Relaxed structures from a DFT study of one CO molecule on free-standing monolayer h-BN with a triangular nine-atom hole (six B and three N) whose 9 rim atoms each carry one H

They can include metastable forms, forms that only their symmetry keeps from distorting, and reference structures, such as a clean host or a free molecule. Many lattices were held, and may come from another functional. Learned potentials proposed many of the starting structures, and made any amorphous part.

A sheet (42 B, 1 C, 9 H, 45 N and 1 O atoms), relaxed in r2SCAN+rVV10:
98
Lattice="14.9898 8.6544 0 -14.9898 8.6544 0 0 0 14" pbc="T T F"
H -11.883 9.809 5.296
H 1.788 16.269 5.355
N -12.355 7.132 5.618
N -11.083 9.314 5.659
B -11.145 7.888 5.788
H 0.464 14.134 5.795
B 2.559 14.388 5.945
N 1.326 13.662 6.023
B -9.949 10.087 6.098
N -9.941 7.186 6.165
N 3.786 13.689 6.249
B -9.955 5.753 6.318
B -8.711 7.92 6.341
N -8.717 9.366 6.327
N -9.998 11.524 6.317
B 1.255 12.275 6.401
B 3.764 12.26 6.44
H -2.51 1.955 6.46
B 3.752 3.606 6.489
N 3.745 5.054 6.5
B 4.992 5.772 6.548
B -7.486 10.092 6.511
N -7.498 11.535 6.544
N 2.506 11.551 6.487
B -8.752 12.251 6.476
H -0.004 1.926 6.634
N -2.501 2.948 6.634
N -8.723 5.04 6.552
N 6.236 5.04 6.579
N 1.245 5.072 6.611
B -7.477 5.761 6.63
B 2.497 5.783 6.569
N -7.477 7.204 6.552
N 2.495 7.228 6.587
N 4.992 7.215 6.603
B 3.746 7.942 6.596
B 1.248 7.957 6.626
N -6.242 9.375 6.637
N 1.246 9.402 6.614
N 3.747 9.385 6.608
B 2.501 10.113 6.58
B 4.999 10.1 6.646
N 5.007 11.54 6.591
N -0.001 2.935 6.653
N 2.498 2.945 6.681
B -1.25 3.63 6.662
B 1.247 3.629 6.657
N -1.246 5.073 6.727
B 0 5.795 6.671
B 7.478 5.761 6.738
N 0 7.237 6.675
B -6.237 7.932 6.654
B 6.238 7.931 6.715
B -1.247 7.957 6.728
N -1.245 9.403 6.74
N 6.242 9.374 6.736
B -4.998 10.1 6.725
B 0.001 10.135 6.675
N 0.001 11.589 6.671
B -6.258 12.256 6.714
B 6.258 12.256 6.656
B -3.752 3.607 6.847
N -6.236 5.041 6.785
N 8.724 5.04 6.815
N -3.745 5.055 6.848
B -4.992 5.773 6.812
B -2.497 5.784 6.778
N -4.991 7.216 6.763
N -2.494 7.228 6.768
N 7.477 7.203 6.816
B -3.745 7.943 6.766
N -3.746 9.386 6.757
B -2.5 10.114 6.778
N -5.006 11.54 6.779
N 7.498 11.536 6.825
H 2.508 1.953 6.852
B 7.487 10.092 6.857
N -2.504 11.552 6.866
B -3.762 12.261 6.92
B -1.253 12.278 6.94
B 8.753 12.251 6.884
B 9.958 5.754 7.04
B 8.713 7.92 7.023
N 8.718 9.366 7.035
N 9.999 11.525 7.029
N -3.784 13.69 7.103
N 9.943 7.187 7.191
B 9.953 10.088 7.25
N -1.321 13.666 7.306
B -2.552 14.395 7.38
B 11.156 7.891 7.539
H -0.461 14.146 7.528
N 12.37 7.142 7.683
N 11.091 9.317 7.673
H -1.76 16.282 7.894
H 11.898 9.812 8.021
C -13.957 8.082 8.227
O -13.051 8.57 8.704

A sheet (42 B, 1 C, 9 H, 45 N and 1 O atoms), relaxed in r2SCAN+rVV10:
98
Lattice="14.9898 8.6544 0 -14.9898 8.6544 0 0 0 14" pbc="T T F"
H -11.905 9.817 5.419
H 1.779 16.279 5.442
N 2.627 15.79 5.693
N -11.098 9.32 5.762
H 0.457 14.13 5.842
B -11.155 7.892 5.87
B 2.553 14.389 6.002
N 1.321 13.66 6.069
N -9.947 7.188 6.232
B -9.959 10.09 6.19
N 3.781 13.689 6.302
B -9.961 5.754 6.377
B -8.717 7.922 6.407
N -8.724 9.368 6.401
N -10.006 11.526 6.416
N 2.502 11.552 6.542
B 1.251 12.276 6.454
B 3.76 12.261 6.494
H -2.509 1.956 6.558
B 3.745 3.608 6.596
B 6.232 3.598 6.559
N -8.728 5.041 6.609
N 3.74 5.056 6.593
B 4.987 5.774 6.63
N -7.482 7.205 6.612
B -7.492 10.095 6.578
B 2.496 10.115 6.639
N -7.504 11.538 6.614
N 5.003 11.541 6.646
N -2.503 2.949 6.726
N 6.231 5.042 6.658
N 1.241 5.076 6.699
B -7.482 5.763 6.688
B -0.005 5.798 6.744
B 2.492 5.786 6.654
N -0.005 7.24 6.736
N 2.49 7.231 6.66
N 4.987 7.217 6.676
B -6.242 7.934 6.711
B 3.741 7.945 6.666
B 1.243 7.959 6.689
N -6.246 9.377 6.693
N 1.241 9.404 6.672
N 3.743 9.387 6.671
B -0.004 10.137 6.729
B 4.994 10.102 6.706
N -0.004 11.591 6.726
B 6.254 12.258 6.713
H -0.001 1.931 6.803
N -0.004 2.939 6.77
N 2.494 2.95 6.807
B -1.252 3.633 6.756
B 1.243 3.634 6.768
N -6.241 5.043 6.845
N -1.251 5.076 6.798
B -2.502 5.786 6.84
B 7.473 5.763 6.81
N -4.996 7.218 6.818
N -2.5 7.231 6.822
B -3.75 7.946 6.818
B 6.232 7.934 6.785
B -1.252 7.96 6.782
N -3.751 9.388 6.807
N -1.25 9.405 6.791
N 6.237 9.376 6.8
B -5.003 10.103 6.778
B -2.505 10.116 6.828
N -5.011 11.543 6.835
B -6.263 12.258 6.778
B -3.756 3.608 6.923
N 8.72 5.042 6.882
N -3.75 5.057 6.912
B -4.996 5.775 6.871
N 7.472 7.205 6.887
B 7.482 10.094 6.922
N 7.494 11.538 6.885
N -2.509 11.554 6.918
B 8.748 12.253 6.948
H 2.497 1.959 6.986
B -3.767 12.264 6.976
B -1.257 12.278 6.998
B 9.954 5.756 7.105
B 8.707 7.922 7.093
N 8.713 9.368 7.105
N 9.994 11.527 7.102
N -3.787 13.693 7.165
N 9.938 7.189 7.259
B 9.947 10.09 7.325
N -1.324 13.665 7.374
B -2.555 14.395 7.451
B 11.148 7.893 7.616
H -0.46 14.129 7.614
N 12.362 7.141 7.764
N 11.083 9.318 7.754
H 13.213 7.633 7.995
H 11.887 9.812 8.108
O -13.94 8.669 8.267
C 1.223 16.244 8.581

A sheet (42 B, 1 C, 9 H, 45 N and 1 O atoms), relaxed in r2SCAN+rVV10:
98
Lattice="14.9898 8.6544 0 -14.9898 8.6544 0 0 0 14" pbc="T T F"
O 13.214 7.773 5.182
C 13.728 8.347 6.014
H -11.891 9.815 6.1
H -13.224 7.642 6.245
N -12.37 7.148 6.46
N -11.087 9.321 6.455
B -11.153 7.897 6.599
H 0.454 14.143 6.626
N 1.319 13.672 6.848
B 2.55 14.402 6.769
B -9.951 10.094 6.883
N -9.943 7.193 6.952
N 3.782 13.697 7.046
B -9.958 5.76 7.106
B -8.713 7.926 7.119
N -8.718 9.372 7.106
N -10 11.531 7.103
B 1.252 12.284 7.215
B 3.761 12.268 7.232
H -2.502 1.957 7.26
B 3.749 3.612 7.277
B 6.236 3.603 7.258
N -8.725 5.046 7.331
N 3.744 5.061 7.286
B 4.99 5.778 7.329
N -7.477 7.209 7.326
B -7.488 10.098 7.289
N -7.5 11.542 7.323
N 2.503 11.559 7.288
H -0.009 1.932 7.4
N -0.003 2.941 7.425
N -2.5 2.953 7.415
B -1.249 3.636 7.437
B 1.244 3.636 7.437
N 6.235 5.047 7.359
N 1.244 5.08 7.393
B -7.479 5.766 7.405
B -0.002 5.801 7.449
B 2.495 5.79 7.354
N 2.493 7.235 7.373
N 4.99 7.221 7.383
B -6.238 7.938 7.428
B 3.744 7.949 7.38
B 1.246 7.964 7.414
N -6.243 9.38 7.412
N 1.244 9.409 7.41
N 3.745 9.392 7.394
B 2.499 10.12 7.374
B 4.997 10.107 7.427
N 5.005 11.546 7.373
B 6.257 12.262 7.434
N 2.495 2.953 7.471
N -1.247 5.079 7.499
B 7.476 5.767 7.519
N -4.992 7.221 7.536
N -2.496 7.234 7.545
N -0.002 7.244 7.458
B -3.746 7.949 7.543
B 6.236 7.938 7.494
B -1.249 7.963 7.511
N -3.748 9.391 7.539
N -1.247 9.409 7.532
N 6.24 9.381 7.514
B -5 10.106 7.505
B -0.002 10.142 7.476
N -0.002 11.596 7.484
B -6.26 12.262 7.497
H 2.498 1.959 7.639
B -3.752 3.611 7.624
N -6.237 5.046 7.559
N 8.722 5.045 7.602
N -3.746 5.06 7.619
B -4.992 5.778 7.584
B -2.498 5.789 7.551
N 7.475 7.209 7.597
B -2.502 10.119 7.569
B 7.486 10.098 7.635
N -5.008 11.546 7.564
N 7.497 11.541 7.601
B -6.238 3.602 7.66
N -2.507 11.557 7.667
B -3.766 12.265 7.717
B 9.953 5.758 7.838
B 8.71 7.926 7.808
N 8.717 9.371 7.816
N 9.999 11.53 7.809
B -1.257 12.281 7.755
N -3.788 13.694 7.911
N 9.939 7.192 7.988
B 9.952 10.093 8.033
N -1.328 13.667 8.139
B -2.562 14.393 8.217
B 11.145 7.894 8.358
H -0.466 14.134 8.38
N 12.352 7.137 8.541
N 11.089 9.322 8.465
H 13.2 7.626 8.789
H 11.893 9.817 8.818

A sheet (42 B, 1 C, 9 H, 45 N and 1 O atoms), relaxed in r2SCAN+rVV10:
98
Lattice="14.9898 8.6544 0 -14.9898 8.6544 0 0 0 14" pbc="T T F"
O -0.077 4.028 4.671
C -0.095 5.14 4.907
H -11.913 9.776 6.591
H 1.754 16.245 6.683
N -11.109 9.282 6.946
N 2.604 15.757 6.925
B -11.173 7.855 7.08
H 0.437 14.096 7.084
B 2.532 14.357 7.239
N 1.301 13.627 7.314
N -9.963 7.152 7.439
B -9.973 10.053 7.377
N 3.762 13.655 7.528
B -8.734 7.886 7.609
N -8.739 9.332 7.598
N -10.021 11.491 7.6
B 5.011 14.373 7.593
B 1.232 12.241 7.69
B 3.741 12.226 7.718
H -2.528 1.92 7.772
B 3.73 3.571 7.784
N 3.723 5.02 7.793
B 4.97 5.738 7.831
N -7.498 7.169 7.818
B -7.508 10.058 7.779
N -7.52 11.502 7.814
N 2.483 11.517 7.772
B -8.774 12.217 7.752
N 6.244 13.66 7.822
N -2.52 2.913 7.943
N 1.224 5.038 7.926
N 6.214 5.006 7.856
B -7.5 5.726 7.898
B 2.476 5.749 7.87
N 2.473 7.194 7.883
N 4.969 7.181 7.884
B -6.259 7.898 7.921
B 1.225 7.923 7.925
B 3.723 7.909 7.882
N -6.263 9.34 7.902
N 1.224 9.368 7.906
N 3.725 9.351 7.89
B 2.478 10.079 7.866
B 4.976 10.066 7.922
N 4.984 11.506 7.865
B 6.236 12.222 7.928
H -0.021 1.893 7.973
N -0.021 2.902 7.986
N 2.478 2.911 7.99
B -1.27 3.595 7.982
B 1.228 3.595 7.978
N -1.267 5.038 8.037
B 7.456 5.727 8.014
B -0.021 5.762 7.986
N -5.014 7.181 8.034
N -0.021 7.203 7.988
B -3.767 7.909 8.043
B -1.269 7.923 8.023
B 6.215 7.898 7.993
N 6.219 9.34 8.012
N -3.769 9.351 8.031
N -1.268 9.368 8.027
B -5.02 10.066 7.994
B -0.022 10.1 7.965
N -0.022 11.555 7.962
B -6.28 12.222 7.986
B -3.774 3.572 8.141
N -6.258 5.006 8.058
N -3.767 5.02 8.133
B -5.014 5.738 8.088
B -2.519 5.75 8.072
N -2.517 7.194 8.055
N 7.454 7.169 8.095
B -2.523 10.079 8.058
B 7.464 10.058 8.134
N -5.029 11.506 8.051
N -2.528 11.517 8.148
N 7.476 11.502 8.099
N -6.288 13.66 8.091
H 2.488 1.917 8.154
B -3.785 12.226 8.198
B -1.276 12.241 8.231
B 8.73 12.217 8.162
B 8.689 7.886 8.303
N 8.695 9.332 8.316
N 9.976 11.491 8.317
B -5.056 14.373 8.321
N -3.807 13.655 8.388
N 9.919 7.152 8.475
B 9.928 10.053 8.539
N -1.346 13.627 8.607
B -2.577 14.358 8.68
B 11.127 7.856 8.837
H -0.482 14.097 8.838
N 11.063 9.281 8.972
N -2.65 15.757 8.994
H -1.8 16.245 9.236
H 11.866 9.776 9.329
